Relaxed structures from a DFT study of Sn on Ti's site in Ti (P63/mmc)

They can include metastable forms and reference structures, such as a clean host or a free molecule. Learned potentials proposed many of the starting structures, and made any amorphous part.

A periodic cell (SnTi95), relaxed in PBEsol:
96
Lattice="11.6032 0 0 -5.8016 10.0487 0 0 0 13.7671" pbc="T T T"
Sn 0.004 1.675 1.142
Ti 2.915 1.704 1.143
Ti 5.805 1.673 1.141
Ti 8.695 1.704 1.142
Ti -1.476 4.183 1.142
Ti 1.483 4.184 1.142
Ti 4.365 4.195 1.143
Ti 7.246 4.194 1.143
Ti -2.896 6.703 1.143
Ti 0.005 6.692 1.142
Ti 2.901 6.701 1.142
Ti 5.805 6.688 1.141
Ti -4.365 9.19 1.142
Ti -1.454 9.216 1.142
Ti 1.461 9.217 1.142
Ti 4.373 9.189 1.142
Ti 4.349 0.843 3.44
Ti 7.263 0.845 3.441
Ti 5.804 3.359 3.44
Ti -1.448 5.854 3.44
Ti 1.455 5.854 3.441
Ti 4.363 5.86 3.44
Ti 7.247 5.858 3.44
Ti -2.906 8.379 3.442
Ti 0.003 8.375 3.431
Ti 2.911 8.378 3.44
Ti 1.462 0.83 3.477
Ti 10.144 0.834 3.476
Ti 0.005 3.363 3.476
Ti 2.938 3.372 3.464
Ti 8.672 3.37 3.465
Ti 5.808 8.334 3.463
Ti 0.003 1.677 5.708
Ti 2.905 1.676 5.732
Ti 5.805 1.677 5.728
Ti 8.706 1.676 5.736
Ti -1.446 4.189 5.734
Ti 1.454 4.188 5.736
Ti 4.36 4.192 5.741
Ti 7.25 4.191 5.742
Ti -2.898 6.7 5.727
Ti 0.003 6.697 5.724
Ti 2.904 6.7 5.728
Ti 5.806 6.695 5.742
Ti -4.348 9.213 5.736
Ti -1.45 9.214 5.726
Ti 1.457 9.215 5.723
Ti 4.355 9.212 5.732
Ti 1.451 0.843 8.026
Ti 4.358 0.836 8.026
Ti 7.251 0.835 8.026
Ti 10.162 0.839 8.026
Ti 0.001 3.346 8.026
Ti 2.901 3.347 8.026
Ti 5.806 3.344 8.026
Ti 8.711 3.349 8.027
Ti -1.446 5.868 8.026
Ti 1.453 5.868 8.026
Ti 4.348 5.867 8.025
Ti 7.262 5.867 8.026
Ti -2.893 8.373 8.026
Ti 0.005 8.374 8.025
Ti 2.9 8.375 8.025
Ti 5.804 8.381 8.026
Ti 0.003 1.676 10.342
Ti 2.905 1.675 10.318
Ti 5.805 1.677 10.325
Ti 8.706 1.675 10.316
Ti -1.447 4.189 10.319
Ti 1.454 4.187 10.317
Ti 4.36 4.191 10.309
Ti 7.249 4.191 10.31
Ti -2.898 6.699 10.324
Ti 0.004 6.697 10.327
Ti 2.904 6.7 10.323
Ti 5.805 6.695 10.31
Ti -4.347 9.213 10.317
Ti -1.449 9.214 10.327
Ti 1.457 9.214 10.327
Ti 4.354 9.212 10.318
Ti 1.465 0.834 12.575
Ti 4.347 0.843 12.611
Ti 7.263 0.844 12.61
Ti 10.145 0.833 12.575
Ti 0.005 3.363 12.575
Ti 2.94 3.371 12.589
Ti 5.805 3.361 12.612
Ti 8.671 3.37 12.587
Ti -1.448 5.856 12.612
Ti 1.455 5.853 12.61
Ti 4.362 5.859 12.61
Ti 7.249 5.858 12.611
Ti 5.806 8.336 12.588
Ti -2.905 8.378 12.611
Ti 0.005 8.375 12.62
Ti 2.912 8.378 12.611
